Relaxed structures from a DFT study of these cases:
- HfCl4 adsorbed on a full inhibitor layer of hexanethiol (bound by HexSH → C6H13S* + ½ H2; 5.7 per nm²) on bare Ru(0001)
- the reaction [C6H13S]* + HfCl4 → Cl* + [C6H13S]HfCl3 at a full inhibitor layer of hexanethiol (bound by HexSH → C6H13S* + ½ H2; 5.7 per nm²) on bare Ru(0001)
- HfCl4 adsorbed on a full inhibitor layer of hexanethiol (bound by HexSH → C6H13S* + ½ H2; 5.7 per nm²), less one molecule per cell, on bare Ru(0001)
- the reaction [C6H13S]* + HfCl4 → Cl* + [C6H13S]HfCl3* at a full inhibitor layer of hexanethiol (bound by HexSH → C6H13S* + ½ H2; 5.7 per nm²), less one molecule per cell, on bare Ru(0001)
- the reaction HfCl4 → HfCl3* + Cl* at a full inhibitor layer of hexanethiol (bound by HexSH → C6H13S* + ½ H2; 5.7 per nm²), less one molecule per cell, on bare Ru(0001)

They can include metastable forms and reference structures, such as a clean host or a free molecule. Learned potentials proposed many of the starting structures, and made any amorphous part.

A slab (C48H104Ru100S8), relaxed in r2SCAN+rVV10 with the first 50 atoms held:
260
Lattice="13.485 0 0 -6.7425 11.6784 0 0 0 30" pbc="T T F"
Ru 0 1.557 6
Ru 2.697 1.557 6
Ru 5.394 1.557 6
Ru 8.091 1.557 6
Ru 10.788 1.557 6
Ru -1.349 3.893 6
Ru 1.348 3.893 6
Ru 4.045 3.893 6
Ru 6.742 3.893 6
Ru 9.439 3.893 6
Ru -2.697 6.229 6
Ru 0 6.229 6
Ru 2.697 6.229 6
Ru 5.394 6.229 6
Ru 8.091 6.229 6
Ru -4.046 8.564 6
Ru -1.349 8.564 6
Ru 1.348 8.564 6
Ru 4.045 8.564 6
Ru 6.742 8.564 6
Ru -5.394 10.9 6
Ru -2.697 10.9 6
Ru 0 10.9 6
Ru 2.697 10.9 6
Ru 5.394 10.9 6
Ru 1.348 0.779 8.126
Ru 4.045 0.779 8.126
Ru 6.742 0.779 8.126
Ru 9.439 0.779 8.126
Ru 12.136 0.779 8.126
Ru 0 3.114 8.126
Ru 2.697 3.114 8.126
Ru 5.394 3.114 8.126
Ru 8.091 3.114 8.126
Ru 10.788 3.114 8.126
Ru -1.349 5.45 8.126
Ru 1.348 5.45 8.126
Ru 4.045 5.45 8.126
Ru 6.742 5.45 8.126
Ru 9.439 5.45 8.126
Ru -2.697 7.786 8.126
Ru 0 7.786 8.126
Ru 2.697 7.786 8.126
Ru 5.394 7.786 8.126
Ru 8.091 7.786 8.126
Ru -4.046 10.121 8.126
Ru -1.349 10.121 8.126
Ru 1.348 10.121 8.126
Ru 4.045 10.121 8.126
Ru 6.742 10.121 8.126
Ru 0.006 1.556 10.244
Ru 2.693 1.561 10.235
Ru 8.091 1.552 10.227
Ru 1.347 3.881 10.246
Ru 4.038 3.892 10.238
Ru 6.741 3.889 10.237
Ru -2.699 6.224 10.221
Ru 2.701 6.225 10.237
Ru 5.388 6.234 10.211
Ru 1.349 8.56 10.236
Ru 4.054 8.566 10.249
Ru 6.732 8.575 10.238
Ru -2.704 10.901 10.242
Ru 2.692 10.904 10.25
Ru 5.393 1.556 10.256
Ru 10.787 1.557 10.254
Ru -1.354 3.894 10.263
Ru 9.453 3.909 10.261
Ru -0.005 6.222 10.262
Ru 8.118 6.227 10.272
Ru -4.064 8.561 10.263
Ru -1.353 8.563 10.259
Ru -5.416 10.912 10.251
Ru 0.009 10.899 10.254
Ru 5.425 10.891 10.27
Ru 1.36 0.772 12.335
Ru 4.079 0.757 12.3
Ru 6.734 0.782 12.318
Ru 9.458 0.769 12.293
Ru 12.105 0.837 12.334
Ru -0.001 3.125 12.292
Ru 2.679 3.117 12.335
Ru 5.387 3.114 12.301
Ru 8.088 3.079 12.303
Ru 10.835 3.1 12.296
Ru 1.335 5.416 12.276
Ru 6.753 5.423 12.27
Ru 4.049 5.451 12.293
Ru -2.699 7.844 12.326
Ru 0.016 7.782 12.319
Ru 2.728 7.759 12.313
Ru 5.372 7.752 12.295
Ru 8.102 7.808 12.328
Ru -4.035 10.099 12.276
Ru -1.396 10.113 12.31
Ru 1.358 10.12 12.322
Ru 4.029 10.136 12.307
Ru -1.272 5.4 12.356
Ru 9.414 5.44 12.589
Ru 6.784 10.132 12.594
S -2.508 6.366 14.006
S 1.406 8.521 14.017
S 10.747 0.076 14.109
S 5.42 0.18 14.149
S 3.824 4.059 14.13
S 7.873 4.547 14.063
S 6.485 8.403 14.145
S -5.917 11.507 14.375
H -3.634 10.882 15.035
H -4.759 9.523 15.148
H 1.971 5.098 15.25
H 4.539 8.874 15.445
C -4.634 10.589 15.364
H 8.862 0.531 15.533
H 10.038 1.859 15.532
H 5.452 2.185 15.468
C 3.018 4.967 15.54
C 9.924 0.775 15.625
H 3.5 5.95 15.557
C 5.039 1.194 15.664
H 3.951 1.285 15.699
H 6.189 4.858 15.67
C 7.277 4.963 15.747
C 5.6 8.938 15.695
C -2.794 6.621 15.811
C 1.355 8.213 15.838
H 5.862 9.991 15.821
H 7.504 6.024 15.868
H 9.605 6.604 15.937
H 1.1 7.155 15.941
H -0.575 9.108 15.86
H -2.443 7.638 16.007
H 2.369 8.373 16.217
H -2.36 4.59 16.386
C 0.326 9.114 16.485
H 0.692 10.145 16.467
H -1.008 5.692 16.552
H 7.553 3.068 16.73
C -2.093 5.609 16.693
H 2.579 3.315 16.843
H 8.937 4.142 16.847
H 5.62 7.08 16.784
C -4.854 10.863 16.845
C 10.545 0.233 16.894
H 11.63 0.395 16.866
C 5.6 0.56 16.918
H 6.696 0.554 16.868
C 7.842 4.117 16.869
C 3.174 4.237 16.857
C 5.976 8.11 16.905
H 3.649 10.827 16.941
H 4.219 3.928 16.976
H 7.069 8.054 16.983
H -1.452 11.189 16.959
H 2.183 0.214 17.084
H -5.927 10.801 17.066
H -4.413 8.857 17.478
H -3.035 9.93 17.548
C -4.113 9.879 17.744
H 1.734 5.426 17.949
H -0.303 7.637 17.914
C -0.036 8.701 17.908
C 2.782 5.109 18.045
H 3.38 6.031 18.02
C 9.959 0.886 18.141
H 10.085 1.974 18.075
H 4.323 8.742 18.141
H 8.875 0.712 18.172
H 4.055 1.328 18.212
C 5.15 1.261 18.196
H 5.516 2.295 18.201
H 6.238 4.631 18.215
C 7.337 4.644 18.209
C -2.459 5.85 18.156
C 5.419 8.7 18.196
H -0.943 9.241 18.205
H 7.615 5.702 18.299
H 9.95 5.684 18.291
H 5.752 9.742 18.289
H -2.294 6.907 18.396
H 1.916 8.335 18.781
H -1.87 3.928 18.946
H 1.356 9.997 18.923
H -0.61 5.148 19.01
C 1.027 8.95 18.972
C -1.689 4.992 19.15
C -4.379 10.108 19.226
C 10.593 0.38 19.43
C 5.633 0.54 19.448
H 6.729 0.464 19.426
H 11.676 0.561 19.396
H 7.531 2.844 19.386
H 2.344 3.53 19.445
C 7.857 3.891 19.425
H 8.953 3.863 19.395
H 4.022 4.035 19.434
C 2.992 4.414 19.384
H 5.424 6.906 19.39
H 6.925 7.808 19.45
C 5.833 7.924 19.439
H -5.464 10.132 19.396
H -1.48 11.185 19.433
H 3.729 10.97 19.497
H -4.006 11.099 19.518
H -4.141 8.06 19.827
H -2.677 9.006 19.947
C -3.759 9.045 20.122
H 0.161 7.606 20.407
C 0.486 8.653 20.367
H 1.707 5.691 20.543
H 3.378 6.205 20.497
H -0.417 9.256 20.523
H 10.104 2.122 20.582
C -2.059 5.307 20.595
C 2.738 5.319 20.581
H 8.934 0.831 20.717
C 10.012 1.034 20.675
C 5.203 1.205 20.749
C 7.4 4.531 20.731
H 6.303 4.585 20.736
H 10.347 5.166 20.727
C 5.385 8.595 20.731
H 4.311 8.8 20.671
H 4.108 1.256 20.785
H 5.552 2.244 20.756
H 7.745 5.572 20.754
H -1.874 6.371 20.786
H 5.869 9.576 20.812
H -1.482 3.394 21.438
H 2.347 8.274 21.414
H 1.833 9.964 21.44
H -0.221 4.623 21.52
C 1.477 8.931 21.486
C -1.299 4.459 21.604
C -4.037 9.283 21.599
H -5.112 9.3 21.793
C 2.993 4.626 21.912
H 5.18 6.795 21.925
H -3.633 10.246 21.924
H 6.824 0.424 21.96
C 5.731 0.472 21.974
C 10.678 0.573 21.963
H 11.745 0.809 21.953
H 7.549 2.763 21.982
H 2.339 3.759 22.036
C 7.885 3.802 21.976
H 8.977 3.79 22.027
H 4.024 4.266 21.973
C 5.68 7.766 21.974
H -1.379 11.121 22.003
H 6.751 7.574 22.076
H 3.841 11.17 22.091
H -3.597 8.505 22.227
H 1.026 8.777 22.468
H -1.591 4.691 22.63
H 10.24 1.056 22.84
H 2.823 5.297 22.756
H 5.432 0.961 22.903
H 7.515 4.279 22.886
H 5.342 8.268 22.882

A slab (C48Cl4H104HfRu100S8), relaxed in r2SCAN+rVV10 with the first 50 atoms held:
265
Lattice="13.485 0 0 -6.7425 11.6784 0 0 0 32.5" pbc="T T F"
Ru 0 1.557 6
Ru 2.697 1.557 6
Ru 5.394 1.557 6
Ru 8.091 1.557 6
Ru 10.788 1.557 6
Ru -1.349 3.893 6
Ru 1.348 3.893 6
Ru 4.045 3.893 6
Ru 6.742 3.893 6
Ru 9.439 3.893 6
Ru -2.697 6.229 6
Ru 0 6.229 6
Ru 2.697 6.229 6
Ru 5.394 6.229 6
Ru 8.091 6.229 6
Ru -4.046 8.564 6
Ru -1.349 8.564 6
Ru 1.348 8.564 6
Ru 4.045 8.564 6
Ru 6.742 8.564 6
Ru -5.394 10.9 6
Ru -2.697 10.9 6
Ru 0 10.9 6
Ru 2.697 10.9 6
Ru 5.394 10.9 6
Ru 1.348 0.779 8.126
Ru 4.045 0.779 8.126
Ru 6.742 0.779 8.126
Ru 9.439 0.779 8.126
Ru 12.136 0.779 8.126
Ru 0 3.114 8.126
Ru 2.697 3.114 8.126
Ru 5.394 3.114 8.126
Ru 8.091 3.114 8.126
Ru 10.788 3.114 8.126
Ru -1.349 5.45 8.126
Ru 1.348 5.45 8.126
Ru 4.045 5.45 8.126
Ru 6.742 5.45 8.126
Ru 9.439 5.45 8.126
Ru -2.697 7.786 8.126
Ru 0 7.786 8.126
Ru 2.697 7.786 8.126
Ru 5.394 7.786 8.126
Ru 8.091 7.786 8.126
Ru -4.046 10.121 8.126
Ru -1.349 10.121 8.126
Ru 1.348 10.121 8.126
Ru 4.045 10.121 8.126
Ru 6.742 10.121 8.126
Ru 8.098 1.552 10.232
Ru -1.363 3.895 10.247
Ru 1.349 3.898 10.23
Ru 4.056 3.892 10.237
Ru 9.447 3.876 10.229
Ru -2.692 6.236 10.248
Ru -0.005 6.249 10.243
Ru 2.692 6.243 10.247
Ru 5.403 6.235 10.234
Ru 8.078 6.237 10.203
Ru 1.337 8.559 10.239
Ru 4.036 8.554 10.237
Ru 6.733 8.569 10.249
Ru -5.388 10.916 10.248
Ru -2.699 10.9 10.244
Ru 0.005 10.897 10.25
Ru 2.695 10.91 10.237
Ru 2.686 1.543 10.266
Ru 0.015 1.558 10.251
Ru 5.404 1.562 10.254
Ru 10.78 1.564 10.254
Ru 6.753 3.893 10.266
Ru -1.321 8.544 10.299
Ru -4.042 8.552 10.256
Ru 5.412 10.9 10.253
Ru 9.446 5.47 12.23
Ru 9.463 0.747 12.311
Ru 4.114 0.751 12.31
Ru 6.749 0.792 12.324
Ru 12.102 0.802 12.296
Ru 0.017 3.121 12.258
Ru 2.708 3.137 12.284
Ru 5.406 3.119 12.328
Ru 8.116 3.11 12.314
Ru -1.299 5.433 12.326
Ru 1.378 5.447 12.259
Ru 4.055 5.446 12.282
Ru 2.751 7.757 12.329
Ru 5.416 7.775 12.31
Ru 8.046 7.772 12.332
Ru -4.032 10.112 12.284
Ru -1.357 10.13 12.313
Ru 1.362 10.131 12.295
Ru 4.058 10.118 12.294
Ru 6.737 10.112 12.311
Ru 10.814 3.156 12.361
Ru 6.8 5.398 12.355
Ru -2.728 7.83 12.371
Ru 1.339 0.838 12.504
Ru 0.015 7.734 12.607
S -5.345 10.778 14.042
S 5.438 0.046 14.116
S 4.031 3.984 14.064
S 1.5 8.746 14.071
S 4.038 11.644 14.077
S 8.05 4.397 14.271
S 6.583 7.36 14.26
Cl 0.688 2.305 14.402
S -0.64 6.262 14.372
Hf -3.161 5.673 14.655
H 1.221 4.764 14.751
Cl -3.079 8.167 14.787
Cl 11.037 3.294 14.898
H 6.206 3.436 15.408
C 0.695 5.491 15.377
H 3.148 5.65 15.503
C 3.964 4.945 15.644
H 1.367 6.325 15.586
H 4.934 8.51 15.566
H 6.456 9.41 15.571
C 10.044 0.293 15.738
H 9.593 1.283 15.665
H 5.132 1.79 15.678
H 4.889 5.521 15.658
C 6.018 8.418 15.673
H 1.868 0.654 15.779
C 4.962 0.717 15.773
C 7.057 4.005 15.777
C 0.929 8.968 15.821
H 0.562 9.995 15.824
C -5.347 11.35 15.803
H 3.888 0.556 15.862
H 2.509 11.23 15.853
H 0.069 8.306 15.954
H -6.404 11.507 16.037
H 6.718 4.992 16.094
H -0.666 4.207 16.44
H 11.904 0.917 16.578
H -3.612 10.332 16.572
H 6.803 0.192 16.741
H 2.928 3.395 16.705
C 0.189 4.85 16.662
H 2.886 9.338 16.666
C 11.092 0.224 16.828
H 8.893 3.434 16.758
H -5.095 9.452 16.825
C -4.67 10.458 16.819
C 5.726 0.121 16.939
H 7.61 2.251 16.919
C 7.817 3.326 16.913
C 3.774 4.075 16.866
H 7.505 7.517 16.937
H 2.313 7.7 16.894
C 1.989 8.747 16.884
H 4.784 10.896 16.865
H 4.653 3.442 17.009
H 0.977 4.176 17.017
H 5.951 6.725 16.982
C 6.426 7.712 16.953
H -1.253 10.734 17.041
Cl 9.853 5.9 17.061
H -0.938 6.523 17.425
C -0.165 5.829 17.773
H 2.691 5.572 17.976
H 0.718 6.43 18.024
H 2.302 0.466 18.134
H 10.135 1.623 18.147
H 5.623 1.926 18.086
C 3.548 4.904 18.125
H 7.538 5.054 18.133
C 10.514 0.596 18.189
C 5.406 0.865 18.234
C 6.054 8.457 18.224
C 1.418 9.139 18.245
H 6.501 9.457 18.212
H 1.16 10.203 18.221
C -4.82 11.115 18.19
C 7.466 3.969 18.258
H 4.416 5.555 18.294
H 4.969 8.605 18.263
H 4.332 0.804 18.439
H 0.47 8.61 18.402
H -5.886 11.217 18.431
H 2.905 11.636 18.409
H 6.421 3.764 18.527
H -1.586 4.589 18.8
C -0.645 5.105 19.027
H 12.39 1.119 19.102
H 9.421 3.732 19.089
H -3.051 10.269 19.078
H 7.26 0.435 19.231
H 2.443 3.392 19.184
H -1.771 7.716 19.238
C 11.53 0.47 19.316
H 0.087 4.326 19.282
H 3.26 9.457 19.318
C -4.116 10.379 19.318
H 5.177 11.123 19.345
C 6.185 0.382 19.449
C 8.383 3.573 19.406
C 3.309 4.045 19.359
H 7.588 7.484 19.37
H 2.642 7.819 19.437
C 2.337 8.874 19.429
H -4.51 9.358 19.4
H 4.165 3.377 19.51
H 6.014 6.737 19.523
C 6.518 7.711 19.469
H 8.286 2.503 19.632
H -0.777 11.002 19.644
H -2.909 6.558 19.902
C -1.948 7.046 20.083
C -0.834 6.016 20.238
H 8.214 5.458 20.395
H 0.114 6.529 20.446
H 2.84 0.453 20.538
H 6.086 2.264 20.469
H 2.216 5.522 20.471
H 10.579 1.858 20.647
C 3.08 4.863 20.622
C 10.952 0.83 20.678
C 5.892 1.21 20.695
C 8.12 4.4 20.659
H 6.806 9.436 20.707
H 1.383 10.285 20.729
C -4.266 11.102 20.651
H 3.942 5.523 20.784
C 6.275 8.479 20.758
H 0.74 8.665 20.85
H 5.21 8.727 20.832
C 1.674 9.231 20.755
H 10.079 0.193 20.873
H 4.825 1.143 20.931
H -5.331 11.193 20.895
H 7.079 4.263 20.98
H -2.041 7.662 20.981
H -1.038 5.398 21.119
H 10.103 4.245 21.514
H -0.651 1.316 21.638
H -2.465 10.319 21.562
H 7.783 0.87 21.699
H 1.988 3.34 21.71
C 11.961 0.68 21.808
C 2.854 3.993 21.85
C 9.063 4.079 21.809
C -3.531 10.411 21.788
C 6.712 0.793 21.907
H -3.92 9.402 21.947
H 3.45 9.608 21.942
H 5.573 11.327 21.884
H 3.721 3.354 22.039
H 7.776 7.467 21.951
C 6.712 7.714 21.999
H 2.891 7.936 22.002
C 2.558 8.977 21.967
H 8.97 3.035 22.121
H 6.164 6.773 22.092
H -0.239 11.437 22.189
H 2.678 4.592 22.745
H 8.86 4.706 22.68
H -3.628 10.96 22.727
H 11.53 0.957 22.772
H 6.496 1.425 22.771
H 6.544 8.291 22.911
H 2.03 9.191 22.898

A slab (C42ClH91Ru100S7), relaxed in r2SCAN+rVV10 with the first 50 atoms held:
241
Lattice="13.485 0 0 -6.7425 11.6784 0 0 0 32.5" pbc="T T F"
Ru 0 1.557 6
Ru 2.697 1.557 6
Ru 5.394 1.557 6
Ru 8.091 1.557 6
Ru 10.788 1.557 6
Ru -1.349 3.893 6
Ru 1.348 3.893 6
Ru 4.045 3.893 6
Ru 6.742 3.893 6
Ru 9.439 3.893 6
Ru -2.697 6.229 6
Ru 0 6.229 6
Ru 2.697 6.229 6
Ru 5.394 6.229 6
Ru 8.091 6.229 6
Ru -4.046 8.564 6
Ru -1.349 8.564 6
Ru 1.348 8.564 6
Ru 4.045 8.564 6
Ru 6.742 8.564 6
Ru -5.394 10.9 6
Ru -2.697 10.9 6
Ru 0 10.9 6
Ru 2.697 10.9 6
Ru 5.394 10.9 6
Ru 1.348 0.779 8.126
Ru 4.045 0.779 8.126
Ru 6.742 0.779 8.126
Ru 9.439 0.779 8.126
Ru 12.136 0.779 8.126
Ru 0 3.114 8.126
Ru 2.697 3.114 8.126
Ru 5.394 3.114 8.126
Ru 8.091 3.114 8.126
Ru 10.788 3.114 8.126
Ru -1.349 5.45 8.126
Ru 1.348 5.45 8.126
Ru 4.045 5.45 8.126
Ru 6.742 5.45 8.126
Ru 9.439 5.45 8.126
Ru -2.697 7.786 8.126
Ru 0 7.786 8.126
Ru 2.697 7.786 8.126
Ru 5.394 7.786 8.126
Ru 8.091 7.786 8.126
Ru -4.046 10.121 8.126
Ru -1.349 10.121 8.126
Ru 1.348 10.121 8.126
Ru 4.045 10.121 8.126
Ru 6.742 10.121 8.126
Ru 8.096 1.573 10.219
Ru 10.785 1.561 10.244
Ru -1.359 3.887 10.242
Ru 1.34 3.895 10.245
Ru 4.05 3.893 10.235
Ru -2.695 6.231 10.248
Ru 5.394 6.234 10.233
Ru 8.1 6.222 10.247
Ru -4.025 8.556 10.235
Ru 1.342 8.56 10.224
Ru 4.038 8.557 10.245
Ru 6.743 8.567 10.247
Ru -5.39 10.911 10.247
Ru 0.004 10.906 10.235
Ru 2.693 10.911 10.232
Ru 2.685 1.538 10.28
Ru 0.019 1.557 10.253
Ru 5.4 1.563 10.254
Ru 6.753 3.883 10.261
Ru 9.435 3.886 10.254
Ru -0.012 6.245 10.264
Ru 2.684 6.243 10.251
Ru -1.327 8.547 10.278
Ru -2.702 10.903 10.251
Ru 5.411 10.898 10.259
Ru 4.11 0.754 12.325
Ru 6.748 0.795 12.315
Ru 9.441 0.789 12.321
Ru 12.087 0.795 12.306
Ru -0.004 3.107 12.294
Ru 2.703 3.131 12.295
Ru 5.435 3.125 12.332
Ru 8.124 3.11 12.297
Ru 10.759 3.146 12.291
Ru -1.372 5.437 12.336
Ru 1.355 5.438 12.277
Ru 6.787 5.428 12.321
Ru 9.459 5.405 12.294
Ru 4.036 5.452 12.286
Ru 8.11 7.744 12.314
Ru -2.721 7.793 12.295
Ru 2.745 7.757 12.333
Ru 5.408 7.78 12.321
Ru -4 10.071 12.304
Ru -1.355 10.107 12.311
Ru 1.351 10.131 12.276
Ru 4.063 10.115 12.306
Ru 6.734 10.098 12.324
Ru 1.338 0.832 12.515
Ru -0.054 7.735 12.595
S 4.061 3.98 14.045
S 1.472 8.718 14.004
S -5.294 10.731 14.019
S 5.484 0.147 14.136
S 10.757 0.058 14.066
S 6.746 7.052 14.058
S -0.976 6.482 14.368
Cl 0.66 2.27 14.469
H 0.891 4.931 14.587
C 0.403 5.633 15.28
H 5.239 2.146 15.362
H 7.629 1.652 15.643
H 3.424 5.687 15.565
H 1.135 6.392 15.565
C 5.549 1.151 15.683
C 4.066 4.812 15.7
H 7.058 8.687 15.747
H -2.857 10.323 15.677
H 2.149 0.454 15.81
C 10.67 0.618 15.819
H 10.547 1.703 15.764
H 5.094 5.157 15.84
C 6.68 7.661 15.793
C 1.222 8.99 15.808
C -4.864 11.073 15.786
H 0.871 10.022 15.868
H 12.779 0.648 16.057
H 5.618 7.694 16.055
H 0.411 8.333 16.132
H 3.318 9.342 16.108
H 9.759 0.179 16.236
H -1.001 4.301 16.218
H -4.012 9.14 16.247
C 6.916 1.183 16.332
C -3.741 10.2 16.311
H 4.79 0.735 16.351
H 8.496 6.673 16.394
H -5.785 10.936 16.355
H 7.272 0.161 16.506
C -0.121 4.89 16.5
H 2.801 7.721 16.529
H 5.291 10.806 16.54
C 11.918 0.219 16.576
H 2.634 3.464 16.559
C 2.507 8.776 16.583
C 3.587 3.93 16.834
H 0.641 4.162 16.801
H 7.03 5.786 16.763
C 7.466 6.791 16.751
H 4.293 3.114 17.003
H 6.554 2.956 17.517
H -1.288 6.436 17.459
C 6.879 1.918 17.671
C -0.434 5.79 17.691
H -1.284 10.526 17.693
H 8.944 2.51 17.837
C -3.434 10.588 17.759
H 3.298 0.006 17.85
H 0.422 6.459 17.868
C 11.906 0.694 18.026
H 2.659 5.5 17.98
C 2.342 9.199 18.036
H 11.763 1.781 18.052
C 3.43 4.731 18.121
H -2.019 8.994 18.11
H 2.088 10.267 18.071
H 0.561 0.779 18.22
C 7.444 7.381 18.162
H 8.177 8.194 18.229
H 6.118 1.451 18.313
H 4.364 5.271 18.332
C -2.098 10.076 18.277
H 8.615 0.89 18.419
C 8.216 1.913 18.401
H 6.465 7.841 18.351
H 4.445 9.433 18.441
H -4.242 10.239 18.414
H 1.482 8.676 18.472
H 11.05 0.259 18.557
H 6.604 10.925 18.709
C 13.195 0.336 18.754
H -1.58 4.358 18.825
H 3.793 7.871 18.91
C 3.571 8.947 18.896
C -0.685 4.98 18.96
H 8.617 5.782 19.014
H 2.157 3.294 19.091
H 0.151 4.281 19.087
H 6.886 5.621 19.246
C 7.707 6.35 19.25
C 3.067 3.866 19.32
H 3.857 3.122 19.487
H -2.272 7.257 19.459
C 8.121 2.43 19.831
H 7.668 3.427 19.827
C -1.904 10.391 19.756
H 0.254 10.583 19.756
H -2.083 11.462 19.916
H 10.157 3.158 20.011
H -0.32 8.959 20.127
C -0.253 0.784 20.208
C -0.831 5.814 20.229
H -0.36 1.875 20.251
H -2.986 5.886 20.304
H 0.014 6.512 20.295
C -2.143 6.58 20.307
C 3.399 9.45 20.323
H -2.676 9.869 20.335
C -0.524 10.022 20.279
H 3.206 10.53 20.3
H 1.907 0.772 20.405
H 7.436 1.785 20.395
H 2.125 5.473 20.384
H 9.944 1.496 20.548
C 9.472 2.482 20.531
C 2.851 4.678 20.59
C 7.825 6.972 20.635
H 12.365 0.373 20.738
H 8.721 7.601 20.67
H 6.977 7.645 20.792
H 2.503 8.994 20.76
H 5.514 9.591 20.771
C 1.03 0.356 20.909
H 3.788 5.182 20.855
H -5.609 10.946 20.899
H -0.749 5.158 21.102
H -2.207 7.178 21.219
C 4.607 9.159 21.201
H 4.767 8.081 21.293
H -0.427 10.232 21.347
H 1.409 3.358 21.519
H 9.382 2.826 21.563
H 8.709 5.255 21.629
C 2.365 3.832 21.758
H 6.955 5.338 21.762
C 7.868 5.94 21.754
H 1.056 0.686 21.949
H 3.076 3.036 21.99
H 4.489 9.565 22.207
H 2.224 4.431 22.66
H 7.964 6.413 22.733

A molecule (C6Cl3H13HfS), relaxed in r2SCAN+rVV10:
24
C6Cl3H13HfS
C 2.042 -0.675 3.503
C 0.78 -0.357 2.714
C 0.934 -0.628 1.223
C -0.323 -0.309 0.423
C -0.154 -0.579 -1.069
C -1.416 -0.254 -1.846
S -1.218 -0.531 -3.662
H 1.911 -0.477 4.567
H 2.884 -0.072 3.153
H 2.32 -1.725 3.39
H 0.506 0.694 2.861
H -0.057 -0.947 3.102
H 1.771 -0.038 0.831
H 1.204 -1.679 1.071
H -0.589 0.745 0.571
H -1.162 -0.896 0.812
H 0.106 -1.628 -1.237
H 0.673 0.018 -1.463
H -2.267 -0.861 -1.533
H -1.716 0.787 -1.626
Hf -1.498 1.805 -3.877
Cl -3.621 2.424 -3.171
Cl -1.236 2.288 -6.113
Cl 0.126 2.896 -2.621
